Relaxed structures: amorphous Si95H5 at 2.427 g/cm³

A learned potential made each cell by melting and quenching, and DFT then relaxed it at 0 K.

A cell of the glass, at a fixed density (H6Si100), relaxed in r2SCAN+rVV10:
106
Lattice="12.4412 0 0 0 12.4412 0 0 0 12.4412" pbc="T T T"
Si 8.108 4.734 0.193
Si 11.4 6.957 0.286
Si 2.528 7.625 0.369
Si 10.73 11.72 0.422
Si 6.897 2.776 0.69
Si 10.319 4.878 0.796
H 4.457 5.775 0.794
Si 1.855 11.627 0.787
Si 8.443 11.801 1.035
Si 4.519 3.093 1.163
Si 8.23 9.533 1.222
Si 11.395 1.308 1.314
Si 6.219 8.446 1.274
Si 4.192 11.723 1.253
Si 7.107 6.243 1.657
Si 12.411 10.546 1.73
Si 2.161 3.038 1.794
Si 1.159 1.004 2.009
Si 5.051 5.219 2.048
Si 11.709 8.397 2.068
Si 4.637 9.746 2.421
Si 2.868 8.228 2.573
Si 4.711 1.166 2.687
Si 6.819 2.173 2.942
Si 9.604 8.709 2.972
Si 8.147 0.34 3.12
Si 10.606 4.888 3.085
Si 8.915 6.498 3.187
Si 10.298 1.106 3.38
Si 0.853 7.769 3.614
Si 4.172 6.654 3.655
Si 1.779 3.959 3.812
Si 0.187 5.614 3.931
Si 0.37 10.874 4.055
Si 1.485 0.428 4.315
Si 5.643 9.865 4.492
Si 10.734 3.018 4.593
Si 7.499 11.231 4.717
Si 3.727 0.669 4.807
Si 7.017 3.62 4.828
Si 10.906 11.816 4.816
Si 5.91 7.558 4.923
Si 9.426 10.024 4.909
Si 0.534 2.445 5.026
Si 7.717 5.979 5
Si 3.254 5.153 5.055
Si 0.564 9.033 5.492
Si 5.061 4.077 5.946
Si 4.102 10.989 5.883
Si 11.867 5.519 6.169
Si 3.865 2.24 6.592
Si 7.803 2.198 6.59
Si 10.125 2.198 6.692
Si 1.688 5.26 6.73
Si 2.332 9.727 6.739
Si 7.31 12.324 6.748
Si 11.529 7.74 6.847
Si 11.396 0.192 6.953
Si 1.305 0.444 7.02
Si 1.674 2.881 7.101
Si 9.703 9.162 7.076
Si 8.277 6.186 7.213
Si 5.555 7.64 7.201
Si 6.075 5.423 7.558
H 1.63 10.473 7.842
Si 5.28 11.683 7.768
Si 3.467 8.127 7.952
Si 7.636 8.346 8.103
Si 10.937 3.565 8.323
Si 10.7 10.945 8.441
Si 4.844 1.375 8.486
Si 2.752 6.018 8.613
Si 8.614 11.842 8.649
Si 6.916 2.35 8.728
Si 9.826 5.472 8.761
Si 11.483 7.106 9.105
Si 0.661 3.509 9.159
Si 1.898 0.088 9.332
Si 6.291 4.359 9.55
Si 7.638 10.101 9.785
Si 0.835 5.8 9.868
Si 5.431 10.693 9.894
Si 4.05 8.902 10.002
Si 8.416 1.197 10.083
H 1.137 8.254 10.126
Si 10.534 2.198 10.204
Si 4.2 5.026 10.213
Si 0.311 1.46 10.257
Si 3.61 1.286 10.428
Si 8.215 5.223 10.418
Si 7.333 7.307 10.375
Si 11.395 10.699 10.797
Si 5.108 7.088 10.93
Si 10.845 8.406 10.945
Si 2.039 9.03 11.042
Si 1.234 11.145 11.037
Si 3.24 3.337 11.535
Si 8.639 8.86 11.46
Si 5.091 12.292 11.581
H 0.678 1.347 11.708
Si 7.228 0.728 12.015
Si 11.312 3.098 12.233
Si 1.01 6.046 12.181
H 3.937 7.179 12.328
H 5.703 8.578 12.298
Si 1.103 3.802 12.396

A cell of the glass, at a fixed density (H4Si98), relaxed in r2SCAN+rVV10:
102
Lattice="12.3549 0 0 0 12.3549 0 0 0 12.3549" pbc="T T T"
Si 1.676 10.456 0.078
H 5.81 2.316 0.296
Si 6.92 4.927 0.459
Si 3.895 9.804 0.463
Si 11.732 1.17 0.569
Si 11.373 5.706 0.591
Si 10.11 11.84 0.596
H 7.89 5.986 0.929
Si 1.444 0.254 0.983
Si 2.691 2.173 1.041
Si 8.387 3.11 0.952
Si 4.865 5.768 1.227
Si 0.089 9.055 1.168
Si 1.237 5.606 1.35
Si 8.361 0.718 1.534
Si 7.246 8.945 1.488
H 4.063 1.99 1.613
Si 5.061 8.11 1.616
Si 6.782 11.324 1.86
Si 10.819 10.251 2.256
Si 1.413 3.558 2.436
Si 11.632 2.526 2.527
Si 10.151 6.028 2.588
Si 1.134 7.575 2.67
Si 9.647 3.774 2.819
Si 3.323 10.671 2.82
Si 8.223 7.392 2.948
Si 6.219 2.797 3.024
Si 4.885 4.67 3.301
Si 1.722 12.267 3.261
Si 5.284 11.522 3.672
Si 8.836 0.694 3.823
Si 2.828 8.668 3.919
Si 9.417 9.209 3.882
Si 12.075 11.311 3.921
Si 5.102 8.197 3.951
Si 11.818 6.696 4.111
Si 11.099 0.996 4.188
Si 6.359 6.305 4.167
Si 8.145 2.85 4.327
Si 2.778 3.952 4.287
Si 5.058 1.344 4.382
Si 2.755 1.526 4.674
Si 8.335 11.001 4.919
Si 6.231 9.967 5.035
Si 1.089 5.352 5.126
Si 10.407 7.953 5.547
Si 1.911 9.027 5.994
Si 0.091 10.437 6.039
Si 11.843 1.548 6.305
Si 6.747 5.996 6.418
Si 0.425 3.651 6.474
Si 5.518 1.907 6.592
Si 8.673 3.121 6.555
Si 2.735 0.26 6.69
Si 1.563 6.888 6.845
Si 8.843 6.859 6.92
Si 10.625 4.186 7.034
Si 5.483 9.441 7.132
Si 3.394 10.411 7.075
Si 8.649 11.782 7.103
Si 6.617 3.85 7.203
Si 11.121 9.175 7.379
Si 0.6 12.238 7.394
Si 9.847 1.384 7.49
Si 5.247 7.161 7.77
Si 6.722 0.461 8.004
Si 3.615 1.942 7.951
Si 2.118 3.751 8.097
Si 3.189 5.952 8.22
Si 12.11 7.3 8.265
Si 10.287 5.834 8.49
Si 9.486 10.259 8.628
Si 8.345 8.269 8.772
Si 5.814 10.897 8.918
Si 6.109 3.63 9.429
Si 3.484 10.56 9.396
Si 0.126 12.238 9.687
Si 9.67 1.33 9.818
Si 7.38 1.748 9.936
Si 6.28 7.591 9.922
Si 4.271 2.281 10.133
Si 0.874 3.632 10.106
Si 0.782 7.897 10.214
Si 1.084 10.222 10.163
H 0.384 5.04 10.298
Si 2.832 6.88 10.341
Si 9.16 5.456 10.44
Si 6.856 5.426 10.566
Si 4.238 8.685 10.633
Si 2.436 12.35 10.58
Si 9.474 11.502 10.652
Si 9.479 7.72 10.799
Si 7.189 10.814 10.797
Si 11.443 2.325 10.911
Si 2.739 3.363 11.444
Si 5.763 1.273 11.57
Si 7.628 8.719 11.617
Si 11.538 7.738 11.844
Si 10.155 3.99 11.905
Si 3.023 5.517 12.191
Si 5.517 11.468 12.319

A cell of the glass, at a fixed density (H6Si99), relaxed in r2SCAN+rVV10:
105
Lattice="12.3997 0 0 0 12.3997 0 0 0 12.3997" pbc="T T T"
Si 1.367 0.33 0.018
Si 7.965 7.363 0.118
Si 2.547 9.739 0.203
Si 5.859 9.688 0.225
Si 0.577 8.601 0.378
Si 3.632 0.699 0.557
Si 4.089 6.079 0.6
Si 11.327 10.26 0.553
Si 6.656 2.346 0.752
Si 6.245 6.307 1.298
Si 7.572 4.399 1.399
Si 11.111 5.916 1.593
Si 12.129 12.191 1.629
Si 10.6 1.723 1.79
Si 1.053 3.349 1.846
Si 2.393 5.259 1.893
Si 0.759 6.91 1.944
Si 9.381 7.488 1.94
Si 8.274 11.69 1.988
Si 9.674 9.79 2.075
Si 3.209 10.454 2.316
Si 5.387 9.705 2.447
Si 11.314 3.839 2.723
Si 3.465 0.324 2.827
Si 6.441 1.954 3.044
Si 5.512 7.559 3.138
Si 8.751 1.324 3.191
Si 8.86 4.135 3.276
Si 1.809 1.812 3.443
Si 6.155 4.192 3.407
Si 3.876 4.871 3.63
Si 6.705 11.121 3.623
Si 0.051 11.322 3.799
Si 8.828 6.397 3.902
Si 1.816 9.79 3.998
Si 1.25 7.394 4.139
Si 10.664 9.91 4.185
Si 5.274 0.401 4.289
Si 3.646 7.002 4.419
Si 2.735 3.36 4.845
Si 7.101 7.544 4.781
Si 11.566 4.197 4.97
Si 0.621 0.754 5.106
Si 1.264 5.108 5.239
H 9.706 10.48 5.167
Si 11.636 8.076 5.306
Si 7.136 9.752 5.407
Si 9.192 1.213 5.507
Si 10.401 6.112 5.558
Si 6.496 4.179 5.712
Si 11.294 2.097 5.976
Si 2.737 10.225 6.061
H 9.12 12.244 6.105
Si 4.476 3.171 6.295
Si 4.979 9.708 6.353
Si 4.614 0.857 6.535
H 8.076 10.133 6.497
Si 6.347 6.338 6.556
Si 4.296 7.483 6.59
Si 2.3 0.051 6.666
Si 7.755 2.555 6.808
H 12.337 10.597 7.065
Si 2.032 8.196 7.319
Si 12.233 9.112 7.286
Si 1.615 5.787 7.396
Si 10.198 5.49 7.773
Si 3.471 4.441 7.911
H 6.923 11.335 7.96
Si 6.325 1.295 8.243
Si 11.706 2.26 8.258
Si 12.22 4.603 8.375
Si 7.518 7.098 8.372
Si 5.702 10.58 8.359
Si 1.162 0.897 8.545
Si 8.762 3.773 8.49
H 8.93 10.213 8.575
Si 2.57 2.641 9.083
Si 9.654 7.176 9.232
Si 11.377 8.71 9.424
Si 2.464 8.375 9.525
Si 6.354 8.694 9.476
Si 7.214 5.102 9.584
Si 4.89 5.209 9.596
Si 4.589 1.708 9.759
Si 9.853 2.105 9.771
Si 8.911 10.845 9.935
Si 4.425 11.769 9.876
Si 8.042 0.572 9.971
Si 4.5 7.468 9.95
Si 0.708 11.879 10.331
Si 2.54 10.505 10.403
Si 0.08 5.354 10.534
Si 0.596 7.592 10.66
Si 11.092 10.684 10.664
Si 1.748 3.839 10.871
Si 8.856 5.882 11.037
Si 7.69 9.307 11.288
Si 3.831 4.491 11.475
Si 4.714 2.474 11.971
Si 10.656 2.565 11.968
Si 10.716 4.876 11.951
Si 5.296 11.785 12
Si 4.176 8.175 12.132
Si 0.576 2.439 12.196
Si 7.443 0.355 12.305

A cell of the glass, at a fixed density (H4Si97), relaxed in r2SCAN+rVV10:
101
Lattice="12.3128 0 0 0 12.3128 0 0 0 12.3128" pbc="T T T"
Si 10.789 9.494 0.09
Si 5.841 1.086 0.206
Si 6.776 3.242 0.331
H 8.267 3.238 0.358
Si 3.947 10.918 0.48
Si 2.568 0.496 0.695
Si 0.033 2.63 0.82
Si 4.223 7.326 0.825
Si 10.448 3.959 1.038
Si 7.093 9.947 1.001
Si 0.246 0.305 1.102
Si 0.627 6.603 1.305
Si 0.366 8.903 1.338
Si 4.092 5.132 1.39
Si 9.208 9.501 1.748
Si 8.967 7.211 1.996
Si 8.757 1.074 2.089
Si 10.911 5.942 2.144
Si 6.029 4.225 2.286
Si 5.229 10.247 2.344
Si 6.433 0.862 2.515
Si 2.824 1.593 2.71
Si 1.23 3.3 2.7
Si 2.135 5.433 2.652
Si 9.554 3.087 2.947
Si 4.12 8.375 2.997
Si 9.638 11.398 3.014
Si 4.86 2.469 3.158
Si 11.911 11.766 3.284
H 11.095 5.671 3.604
Si 0.209 9.501 3.597
Si 7.799 4.373 3.873
Si 7.819 6.731 3.966
Si 6.279 11.399 4
Si 11.65 3.025 4.086
Si 2.626 12.051 4.118
Si 5.59 7.282 4.453
Si 2.285 8.908 4.491
Si 2.117 6.468 4.796
Si 8.395 10.64 4.821
Si 11.614 0.956 5.103
H 11.487 4.091 5.13
Si 4.053 3.368 5.161
Si 11.292 8.224 5.222
Si 8.955 8.334 5.297
Si 4.592 12.197 5.342
Si 4.261 5.628 5.449
Si 7.577 2.93 5.7
H 0.846 3.454 5.919
Si 1.313 0.13 6.02
Si 5.51 1.899 6.135
Si 0.166 6.362 6.155
Si 9.575 1.66 6.263
Si 5.782 8.534 6.468
Si 1.707 10.197 6.541
Si 2.171 3.288 6.564
Si 8.751 11.883 6.807
Si 5.014 10.648 6.977
Si 11.874 9.425 7.118
Si 7.954 8.056 7.395
Si 7.082 4.223 7.601
Si 4.879 5.209 7.704
Si 1.92 7.044 7.698
Si 1.935 1.417 7.852
Si 10.892 5.249 7.93
Si 4.32 7.418 7.864
Si 6.756 11.786 7.982
Si 8.568 5.928 8.143
Si 10.465 2.739 8.188
Si 2.601 4.841 8.239
Si 10.319 10.806 8.155
Si 5.574 1.369 8.368
Si 3.092 10.614 8.504
Si 0.419 8.304 8.958
Si 0.003 1.654 9.069
Si 8.835 9.323 9.174
Si 3.594 0.609 9.256
Si 6.951 2.804 9.459
Si 3.853 8.689 9.682
Si 11.788 11.811 9.661
Si 11.427 6.602 9.897
Si 7.146 10.719 9.921
Si 1.214 10.25 10.039
Si 9.126 2.277 10.172
Si 1.956 4.448 10.441
Si 8.189 5.483 10.463
Si 6.063 4.423 10.796
Si 9.856 8.071 10.831
Si 0.123 3.122 10.857
Si 5.255 9.92 10.936
Si 10.166 4.185 11.055
Si 0.921 6.281 11.34
Si 3.803 1.607 11.432
Si 2.686 7.753 11.416
Si 3.886 3.981 11.617
Si 11.109 11.706 11.856
Si 7.396 11.805 11.891
Si 9.275 0.764 12.068
Si 8.179 7.069 12.093
Si 6.155 8.155 12.14
Si 1.991 9.771 12.239

A cell of the glass, at a fixed density (H6Si99), relaxed in r2SCAN+rVV10:
105
Lattice="12.3997 0 0 0 12.3997 0 0 0 12.3997" pbc="T T T"
Si 8.115 7.231 0.033
Si 8.74 1.564 0.112
Si 8.851 10.519 0.113
Si 2.453 4.043 0.357
Si 4.789 4.22 0.414
Si 2.178 1.769 0.491
Si 0.481 11.23 0.546
Si 8.741 5.139 0.725
Si 0.004 1.066 0.832
Si 4.527 6.493 0.932
Si 0.888 7.965 0.869
Si 11.569 9.403 1.246
Si 5.004 11.777 1.17
Si 6.319 7.901 1.351
Si 12.24 5.934 1.471
Si 2.718 10.868 1.767
H 10.885 3.414 2.123
Si 8.229 0.693 2.25
Si 4.878 2.91 2.346
Si 6.074 9.965 2.297
Si 1.671 4.939 2.401
Si 8.289 10.74 2.356
Si 2.241 8.742 2.624
Si 5.937 0.931 2.705
Si 11.632 2.227 2.674
Si 2.749 1.949 2.773
Si 7.911 5.309 2.944
Si 3.234 6.648 2.881
Si 11.365 6.53 3.548
Si 11.283 8.886 3.463
Si 6.815 7.317 3.56
H 5.351 9.836 3.611
Si 2.675 12.243 3.713
Si 9.818 1.374 3.804
Si 1.045 3.142 3.778
Si 5.99 4.237 3.833
Si 9.45 9.965 4.22
Si 0.878 9.6 4.348
Si 4.913 6.24 4.392
H 7.246 11.933 4.388
Si 9.566 5.448 4.548
Si 4.685 0.466 4.698
Si 9.236 3.241 5.057
Si 0.632 6.192 5.159
Si 7.948 8.483 5.258
Si 9.98 11.986 5.282
Si 1.225 11.676 5.536
H 5.237 11.721 5.494
Si 7.025 3.444 5.75
Si 7.75 12.068 5.785
Si 0.314 2.771 5.979
Si 1.401 8.122 5.966
Si 3.925 1.896 6.502
Si 8.929 6.734 6.507
Si 4.807 6.2 6.68
Si 11.43 7.335 6.681
Si 10.5 2.586 6.806
Si 1.234 4.696 6.82
Si 7.251 10.072 6.796
H 3.8 10.834 6.899
Si 11.632 11.691 6.852
Si 1.735 1.305 6.953
Si 6.937 1.475 6.95
Si 3.524 4.264 7.147
Si 6.955 5.384 7.053
Si 2.342 10.784 7.356
Si 11.313 9.508 7.561
Si 4.396 8.157 7.921
Si 5.347 10.514 8.037
Si 5.128 0.609 8.115
Si 2.115 8.543 8.063
Si 8.856 1.551 8.186
Si 12.196 5.796 8.296
Si 9.042 9.834 8.261
Si 10.794 3.992 8.601
Si 9.129 7.598 8.88
Si 11.259 0.079 9.177
Si 1.784 1.847 9.278
Si 7 4.754 9.288
Si 9.014 11.925 9.331
Si 3.168 3.773 9.427
Si 2.193 11.93 9.391
Si 0.306 9.098 9.57
Si 11.896 2.238 9.744
Si 8.819 3.418 9.691
Si 5.299 7.713 9.989
Si 7.409 6.831 10.232
Si 5.447 1.362 10.3
Si 10.996 7.756 10.335
Si 5.4 9.98 10.325
Si 0.267 11.197 10.523
Si 5.364 3.657 10.59
Si 12.131 5.776 10.647
Si 2.032 5.286 10.832
Si 7.518 0.438 10.887
Si 3.3 10.688 11
Si 3.538 7.024 11.305
Si 1.994 8.716 11.348
Si 3.822 0.429 11.805
Si 7.745 3.522 11.827
Si 10.968 2.267 11.901
Si 6.669 10.992 11.942
Si 9.963 8.594 12.2
H 9.75 11.691 12.222
Si 10.974 4.611 12.371

A cell of the glass, at a fixed density (H6Si100), relaxed in r2SCAN+rVV10:
106
Lattice="12.4412 0 0 0 12.4412 0 0 0 12.4412" pbc="T T T"
Si 2.974 10.299 0.195
Si 3.538 4.04 0.278
Si 5.883 3.566 0.482
Si 3.412 0.043 0.69
Si 7.025 12.023 0.82
H 2.223 8.005 0.918
Si 7.839 4.781 0.954
Si 9.403 11.512 1.086
Si 1.401 1.109 1.314
Si 9.192 2.992 1.466
Si 1.679 6.749 1.772
Si 9.119 9.252 1.804
Si 12.192 9.587 1.838
Si 11.798 6.389 1.914
H 10.485 3.518 1.986
Si 5.324 6.862 1.972
Si 2.046 9.21 2.066
Si 5.122 0.325 2.185
Si 0.19 11.846 2.323
Si 5.281 2.623 2.533
Si 3.203 3.75 2.59
H 11.926 5.096 2.637
Si 7.176 10.248 2.643
Si 10.463 0.07 2.911
Si 7.117 5.639 2.933
Si 3.446 6.026 3.073
Si 8.696 1.562 3.218
Si 10.463 7.866 3.212
Si 5.441 8.828 3.206
Si 1.471 2.373 3.26
H 10.987 4.087 3.798
Si 7.42 12.142 4.017
Si 3.279 9.437 4.142
Si 6.372 3.8 4.194
Si 1.579 11.375 4.248
Si 11.953 3.065 4.261
Si 8.666 6.629 4.37
Si 5.161 0.021 4.454
Si 3.207 7.222 5.035
Si 6.862 8.03 4.972
Si 2.097 1.052 5.113
Si 10.445 11.872 5.138
Si 8.368 2.789 5.248
Si 11.339 8.495 5.336
Si 10.645 1.709 5.63
Si 4.253 1.794 5.593
Si 12.304 10.575 5.576
Si 4.646 4.268 5.778
Si 4.563 10.617 5.795
Si 2.445 5.252 6.036
Si 0.541 3.952 6.093
Si 9.073 4.915 6.083
Si 5.242 6.727 6.079
Si 8.333 11.586 6.074
Si 6.753 9.879 6.355
Si 7.562 1.219 6.797
Si 9.629 8.768 6.995
Si 1.443 2.015 7.141
Si 11.219 5.091 7.132
Si 11.736 7.304 7.363
Si 5.414 1.46 7.591
H 2.706 2.452 7.826
Si 12.372 10.852 7.841
Si 5.503 3.795 7.886
Si 7.551 5.17 7.874
Si 10.91 2.054 7.957
Si 3.633 10.759 7.963
Si 8.157 7.424 8.224
Si 2.628 5.825 8.275
Si 4.69 6.887 8.358
Si 0.141 0.59 8.475
Si 8.779 1.685 8.649
Si 6.798 9.257 8.559
Si 10.263 10.306 8.652
Si 1.11 7.494 8.841
Si 1.693 9.824 8.884
H 0.804 3.912 8.972
Si 11.74 3.925 9.062
Si 10.231 7.2 9.249
Si 4.593 9.004 9.153
Si 4.966 12.243 9.188
Si 3.85 4.315 9.519
Si 9.08 12.061 9.564
Si 6.995 11.157 9.8
Si 7.715 4.968 10.181
Si 5.497 5.767 10.334
Si 7.91 2.673 10.495
Si 10.33 9.089 10.654
Si 0.145 0.225 10.784
Si 2.948 2.699 10.933
Si 1.33 10.654 11.04
Si 4.278 0.853 11.122
Si 0.543 7.036 11.089
Si 11.442 3.647 11.373
Si 4.665 9.219 11.496
Si 10.335 12.373 11.516
Si 6.382 1.555 11.808
Si 0.822 2.21 11.769
Si 9.721 2.169 11.84
Si 8.828 6.23 11.814
Si 12.278 9.138 11.939
Si 6.736 10.151 11.852
Si 11.188 5.849 12.112
Si 2.511 6.11 12.126
Si 4.688 7.02 12.137
Si 8.521 8.581 12.071
